Relaxed structures from a DFT study of the reaction Si2H6(g) → SiH3* + SiH3* (dissociative adsorption; SiH3 goes to the Si atom and SiH3 to the Ge atom) at the two atoms of one dimer (bare Si and bare Ge) on otherwise H-covered Si(001)-2×1

They can include metastable forms and reference structures, such as a clean host or a free molecule. Learned potentials proposed many of the starting structures, and made any amorphous part.

A slab (GeH52Si113), relaxed in r2SCAN+rVV10 with the first 64 atoms held:
166
Lattice="15.3748 0 0 0 15.3748 0 0 0 27.5" pbc="T T F"
H 1.922 0.789 6
H 5.766 0.789 6
H 9.609 0.789 6
H 13.453 0.789 6
H 1.922 3.055 6
H 5.766 3.055 6
H 9.609 3.055 6
H 13.453 3.055 6
H 1.922 4.633 6
H 5.766 4.633 6
H 9.609 4.633 6
H 13.453 4.633 6
H 1.922 6.899 6
H 5.766 6.899 6
H 9.609 6.899 6
H 13.453 6.899 6
H 1.922 8.476 6
H 5.766 8.476 6
H 9.609 8.476 6
H 13.453 8.476 6
H 1.922 10.742 6
H 5.766 10.742 6
H 9.609 10.742 6
H 13.453 10.742 6
H 1.922 12.32 6
H 5.766 12.32 6
H 9.609 12.32 6
H 13.453 12.32 6
H 1.922 14.586 6
H 5.766 14.586 6
H 9.609 14.586 6
H 13.453 14.586 6
Si 1.922 1.922 6.968
Si 5.766 1.922 6.968
Si 9.609 1.922 6.968
Si 13.453 1.922 6.968
Si 1.922 5.766 6.968
Si 5.766 5.766 6.968
Si 9.609 5.766 6.968
Si 13.453 5.766 6.968
Si 1.922 9.609 6.968
Si 5.766 9.609 6.968
Si 9.609 9.609 6.968
Si 13.453 9.609 6.968
Si 1.922 13.453 6.968
Si 5.766 13.453 6.968
Si 9.609 13.453 6.968
Si 13.453 13.453 6.968
Si 0 1.922 8.327
Si 3.844 1.922 8.327
Si 7.687 1.922 8.327
Si 11.531 1.922 8.327
Si 0 5.766 8.327
Si 3.844 5.766 8.327
Si 7.687 5.766 8.327
Si 11.531 5.766 8.327
Si 0 9.609 8.327
Si 3.844 9.609 8.327
Si 7.687 9.609 8.327
Si 11.531 9.609 8.327
Si 0 13.453 8.327
Si 3.844 13.453 8.327
Si 7.687 13.453 8.327
Si 11.531 13.453 8.327
Si 3.877 0 9.685
Si 7.655 0 9.683
Si 11.566 0.001 9.683
Si 15.344 0 9.682
Si 3.873 3.843 9.682
Si 7.654 3.843 9.682
Si 11.566 3.843 9.684
Si 15.337 3.845 9.686
Si 3.874 7.688 9.683
Si 7.661 7.688 9.685
Si 11.57 7.688 9.685
Si 15.338 7.688 9.686
Si 3.874 11.531 9.684
Si 7.655 11.531 9.683
Si 11.564 11.53 9.685
Si 15.337 11.529 9.687
Si 1.922 0 10.958
Si 9.61 0.003 10.954
Si 1.919 3.844 10.958
Si 9.609 3.841 10.954
Si 1.92 7.688 10.958
Si 9.616 7.69 10.96
Si 1.919 11.53 10.959
Si 9.608 11.53 10.959
Si 5.767 0.001 11.126
Si 13.456 0.001 11.122
Si 5.763 3.838 11.119
Si 13.45 3.851 11.134
Si 5.767 7.689 11.117
Si 13.454 7.688 11.135
Si 5.764 11.534 11.122
Si 13.449 11.522 11.135
Si 1.922 1.922 12.274
Si 9.613 1.923 12.273
Si 1.917 5.766 12.274
Si 9.655 5.765 12.27
Si 1.919 9.608 12.276
Si 9.65 9.609 12.284
Si 1.922 13.452 12.274
Si 9.615 13.456 12.266
Si 5.768 1.923 12.53
Si 13.453 1.922 12.524
Si 5.754 5.766 12.511
Si 13.431 5.77 12.544
Si 5.759 9.608 12.52
Si 13.43 9.603 12.547
Si 5.767 13.453 12.527
Si 13.455 13.454 12.521
Si 7.796 5.729 13.723
Si 0.108 1.922 13.767
Si 3.735 1.921 13.767
Si 7.801 1.924 13.769
Si 11.426 1.925 13.766
Si 0.101 5.767 13.765
Si 3.732 5.763 13.767
Si 11.416 5.836 13.815
Si 11.416 9.536 13.824
Si 0.102 9.606 13.766
Si 3.734 9.609 13.77
Si 7.796 9.635 13.751
Si 0.109 13.452 13.767
Si 3.735 13.453 13.767
Si 7.803 13.456 13.759
Si 11.427 13.455 13.758
Si 8.668 7.674 14.7
Si 0.717 0 14.986
Si 3.126 0 14.987
Si 8.414 0 14.986
Si 10.822 0 14.981
Si 0.715 3.846 14.985
Si 3.124 3.842 14.986
Si 8.438 3.845 14.981
Si 10.846 3.863 14.97
Si 0.714 7.686 14.987
Si 3.122 7.685 14.985
Si 0.715 11.528 14.985
Si 3.124 11.532 14.986
Si 8.443 11.544 14.978
Si 10.852 11.521 14.967
Ge 11.025 7.68 15.405
H 7.716 7.408 16.219
H 0.184 -0.001 16.381
H 3.662 0 16.381
H 0.184 3.842 16.381
H 3.662 3.846 16.38
H 11.352 3.836 16.376
H 7.879 3.88 16.367
H 0.188 7.686 16.385
H 3.66 7.682 16.38
H 0.185 11.531 16.381
H 3.659 11.531 16.381
H 7.881 11.548 16.365
H 11.368 11.567 16.368
H 7.876 15.369 16.379
H 11.354 15.372 16.376
H 6.173 9.225 16.63
Si 7.108 8.311 17.324
H 9.784 10.012 17.614
H 6.352 7.308 18.117
Si 8.858 9.298 18.518
H 9.567 8.227 19.256
H 8.243 10.246 19.481

A slab (GeH52Si113), relaxed in r2SCAN+rVV10 with the first 64 atoms held:
166
Lattice="15.3748 0 0 0 15.3748 0 0 0 27.5" pbc="T T F"
H 1.922 0.789 6
H 5.766 0.789 6
H 9.609 0.789 6
H 13.453 0.789 6
H 1.922 3.055 6
H 5.766 3.055 6
H 9.609 3.055 6
H 13.453 3.055 6
H 1.922 4.633 6
H 5.766 4.633 6
H 9.609 4.633 6
H 13.453 4.633 6
H 1.922 6.899 6
H 5.766 6.899 6
H 9.609 6.899 6
H 13.453 6.899 6
H 1.922 8.476 6
H 5.766 8.476 6
H 9.609 8.476 6
H 13.453 8.476 6
H 1.922 10.742 6
H 5.766 10.742 6
H 9.609 10.742 6
H 13.453 10.742 6
H 1.922 12.32 6
H 5.766 12.32 6
H 9.609 12.32 6
H 13.453 12.32 6
H 1.922 14.586 6
H 5.766 14.586 6
H 9.609 14.586 6
H 13.453 14.586 6
Si 1.922 1.922 6.968
Si 5.766 1.922 6.968
Si 9.609 1.922 6.968
Si 13.453 1.922 6.968
Si 1.922 5.766 6.968
Si 5.766 5.766 6.968
Si 9.609 5.766 6.968
Si 13.453 5.766 6.968
Si 1.922 9.609 6.968
Si 5.766 9.609 6.968
Si 9.609 9.609 6.968
Si 13.453 9.609 6.968
Si 1.922 13.453 6.968
Si 5.766 13.453 6.968
Si 9.609 13.453 6.968
Si 13.453 13.453 6.968
Si 0 1.922 8.327
Si 3.844 1.922 8.327
Si 7.687 1.922 8.327
Si 11.531 1.922 8.327
Si 0 5.766 8.327
Si 3.844 5.766 8.327
Si 7.687 5.766 8.327
Si 11.531 5.766 8.327
Si 0 9.609 8.327
Si 3.844 9.609 8.327
Si 7.687 9.609 8.327
Si 11.531 9.609 8.327
Si 0 13.453 8.327
Si 3.844 13.453 8.327
Si 7.687 13.453 8.327
Si 11.531 13.453 8.327
Si 3.878 0 9.685
Si 7.655 0 9.684
Si 11.564 0 9.683
Si 15.342 0.001 9.681
Si 3.876 3.844 9.684
Si 7.655 3.843 9.683
Si 11.567 3.842 9.681
Si 15.34 3.844 9.685
Si 3.875 7.688 9.684
Si 7.66 7.688 9.685
Si 11.569 7.688 9.683
Si 15.34 7.688 9.685
Si 3.874 11.531 9.685
Si 7.653 11.531 9.684
Si 11.559 11.53 9.686
Si 15.336 11.53 9.685
Si 1.922 0.004 10.956
Si 1.922 3.846 10.958
Si 9.612 3.836 10.95
Si 1.922 7.69 10.959
Si 9.615 7.686 10.959
Si 1.918 11.533 10.957
Si 9.603 11.525 10.963
Si 9.609 15.371 10.958
Si 5.768 0 11.129
Si 13.454 0.002 11.12
Si 5.766 3.842 11.124
Si 13.452 3.849 11.129
Si 5.767 7.69 11.121
Si 13.454 7.687 11.13
Si 5.764 11.533 11.127
Si 13.447 11.525 11.129
Si 1.923 1.925 12.274
Si 9.615 1.919 12.272
Si 1.921 5.768 12.275
Si 9.66 5.758 12.263
Si 1.917 9.613 12.277
Si 9.642 9.601 12.288
Si 9.611 13.449 12.274
Si 1.918 13.457 12.27
Si 5.769 1.924 12.532
Si 13.454 1.922 12.522
Si 5.764 5.77 12.52
Si 13.434 5.767 12.535
Si 5.759 9.607 12.528
Si 13.427 9.606 12.534
Si 5.767 13.451 12.533
Si 13.449 13.456 12.517
Si 7.815 5.735 13.725
Si 0.108 1.925 13.765
Si 3.736 1.925 13.769
Si 7.804 1.922 13.769
Si 11.428 1.923 13.766
Si 0.1 5.766 13.759
Si 3.735 5.769 13.771
Si 11.423 5.833 13.805
Si 11.419 9.536 13.811
Si 0.092 9.612 13.756
Si 3.729 9.619 13.777
Si 7.792 9.626 13.769
Si 7.802 13.449 13.772
Si 11.426 13.45 13.764
Si 0.101 13.459 13.758
Si 3.73 13.459 13.763
Si 8.696 7.671 14.71
Si 0.714 0.002 14.984
Si 3.122 0.003 14.986
Si 8.415 -0.001 14.989
Si 10.823 -0.002 14.982
Si 0.714 3.849 14.985
Si 3.124 3.847 14.988
Si 8.446 3.843 14.978
Si 10.853 3.863 14.968
Si 0.696 7.691 14.978
Si 3.099 7.692 14.977
Si 0.695 11.534 14.975
Si 3.099 11.546 14.982
Si 8.447 11.533 14.99
Si 10.855 11.51 14.969
Ge 11.058 7.681 15.393
H 5.948 6.434 16.18
H 0.179 0 16.378
H 3.658 -0.001 16.38
H 7.879 0 16.384
H 0.182 3.848 16.38
H 11.361 3.839 16.373
H 3.663 3.851 16.382
H 7.887 3.878 16.365
H 0.174 7.689 16.377
H 3.61 7.691 16.384
H 8.043 7.67 16.378
H 0.165 11.538 16.371
H 7.909 11.522 16.384
H 11.363 11.538 16.374
H 3.608 11.568 16.386
H 11.356 15.372 16.378
H 5.508 10.031 16.643
Si 6.763 7.219 17.134
Si 5.822 9.231 17.849
H 7.314 6.346 18.197
H 4.594 8.965 18.635
H 6.821 9.935 18.688

A slab (GeH52Si113), relaxed in r2SCAN+rVV10 with the first 64 atoms held:
166
Lattice="15.3748 0 0 0 15.3748 0 0 0 27.5" pbc="T T F"
H 1.922 0.789 6
H 5.766 0.789 6
H 9.609 0.789 6
H 13.453 0.789 6
H 1.922 3.055 6
H 5.766 3.055 6
H 9.609 3.055 6
H 13.453 3.055 6
H 1.922 4.633 6
H 5.766 4.633 6
H 9.609 4.633 6
H 13.453 4.633 6
H 1.922 6.899 6
H 5.766 6.899 6
H 9.609 6.899 6
H 13.453 6.899 6
H 1.922 8.476 6
H 5.766 8.476 6
H 9.609 8.476 6
H 13.453 8.476 6
H 1.922 10.742 6
H 5.766 10.742 6
H 9.609 10.742 6
H 13.453 10.742 6
H 1.922 12.32 6
H 5.766 12.32 6
H 9.609 12.32 6
H 13.453 12.32 6
H 1.922 14.586 6
H 5.766 14.586 6
H 9.609 14.586 6
H 13.453 14.586 6
Si 1.922 1.922 6.968
Si 5.766 1.922 6.968
Si 9.609 1.922 6.968
Si 13.453 1.922 6.968
Si 1.922 5.766 6.968
Si 5.766 5.766 6.968
Si 9.609 5.766 6.968
Si 13.453 5.766 6.968
Si 1.922 9.609 6.968
Si 5.766 9.609 6.968
Si 9.609 9.609 6.968
Si 13.453 9.609 6.968
Si 1.922 13.453 6.968
Si 5.766 13.453 6.968
Si 9.609 13.453 6.968
Si 13.453 13.453 6.968
Si 0 1.922 8.327
Si 3.844 1.922 8.327
Si 7.687 1.922 8.327
Si 11.531 1.922 8.327
Si 0 5.766 8.327
Si 3.844 5.766 8.327
Si 7.687 5.766 8.327
Si 11.531 5.766 8.327
Si 0 9.609 8.327
Si 3.844 9.609 8.327
Si 7.687 9.609 8.327
Si 11.531 9.609 8.327
Si 0 13.453 8.327
Si 3.844 13.453 8.327
Si 7.687 13.453 8.327
Si 11.531 13.453 8.327
Si 3.878 0 9.686
Si 7.655 0 9.684
Si 11.564 -0.001 9.683
Si 15.342 -0.001 9.681
Si 3.874 3.844 9.685
Si 7.652 3.844 9.685
Si 11.559 3.845 9.686
Si 15.336 3.844 9.685
Si 3.876 7.686 9.684
Si 7.66 7.687 9.685
Si 11.569 7.686 9.683
Si 15.34 7.687 9.685
Si 3.876 11.531 9.684
Si 7.655 11.532 9.683
Si 11.568 11.533 9.681
Si 15.34 11.53 9.685
Si 9.609 0.003 10.958
Si 1.918 3.842 10.957
Si 9.602 3.85 10.964
Si 1.922 7.684 10.959
Si 9.615 7.688 10.958
Si 1.922 11.528 10.958
Si 9.612 11.539 10.95
Si 1.922 15.371 10.956
Si 5.768 0 11.13
Si 5.764 3.842 11.128
Si 13.447 3.849 11.128
Si 5.767 7.684 11.123
Si 13.455 7.688 11.128
Si 5.766 11.532 11.125
Si 13.452 11.526 11.128
Si 13.454 15.372 11.12
Si 1.918 1.918 12.27
Si 9.612 1.925 12.273
Si 1.916 5.762 12.277
Si 9.642 5.774 12.289
Si 1.921 9.606 12.275
Si 9.66 9.616 12.262
Si 1.923 13.45 12.274
Si 9.615 13.456 12.273
Si 5.767 1.923 12.534
Si 13.449 1.918 12.516
Si 5.759 5.767 12.532
Si 13.428 5.769 12.532
Si 5.764 9.604 12.521
Si 13.435 9.608 12.533
Si 5.769 13.451 12.532
Si 13.454 13.452 12.521
Si 7.815 9.64 13.726
Si 0.101 1.915 13.758
Si 3.729 1.915 13.764
Si 7.803 1.925 13.772
Si 11.427 1.924 13.763
Si 7.794 5.749 13.774
Si 0.091 5.763 13.756
Si 3.727 5.755 13.779
Si 11.421 5.839 13.81
Si 11.424 9.542 13.803
Si 0.099 9.608 13.759
Si 3.735 9.605 13.772
Si 0.108 13.449 13.765
Si 3.735 13.449 13.769
Si 7.804 13.452 13.77
Si 11.428 13.452 13.765
Si 8.702 7.705 14.71
Si 8.416 0.001 14.99
Si 10.824 0.001 14.982
Si 0.693 3.84 14.975
Si 3.097 3.828 14.984
Si 8.452 3.84 14.99
Si 10.858 3.865 14.968
Si 0.692 7.683 14.978
Si 3.096 7.683 14.978
Si 0.713 11.525 14.984
Si 3.123 11.528 14.988
Si 8.447 11.531 14.978
Si 10.854 11.511 14.967
Si 0.713 15.372 14.983
Si 3.121 15.371 14.987
Ge 11.066 7.694 15.392
H 5.957 8.973 16.231
H 0.178 -0.001 16.378
H 3.657 0.001 16.381
H 7.88 0 16.384
H 11.357 0.003 16.377
H 0.165 3.838 16.371
H 3.603 3.806 16.388
H 7.916 3.847 16.385
H 11.367 3.837 16.372
H 0.17 7.685 16.377
H 3.604 7.687 16.386
H 8.048 7.735 16.392
H 0.182 11.525 16.38
H 3.66 11.525 16.383
H 7.89 11.492 16.366
H 11.361 11.535 16.372
H 5.532 5.358 16.492
Si 6.759 8.14 17.155
Si 5.816 6.09 17.748
H 7.293 8.957 18.27
H 4.571 6.297 18.526
H 6.808 5.346 18.563
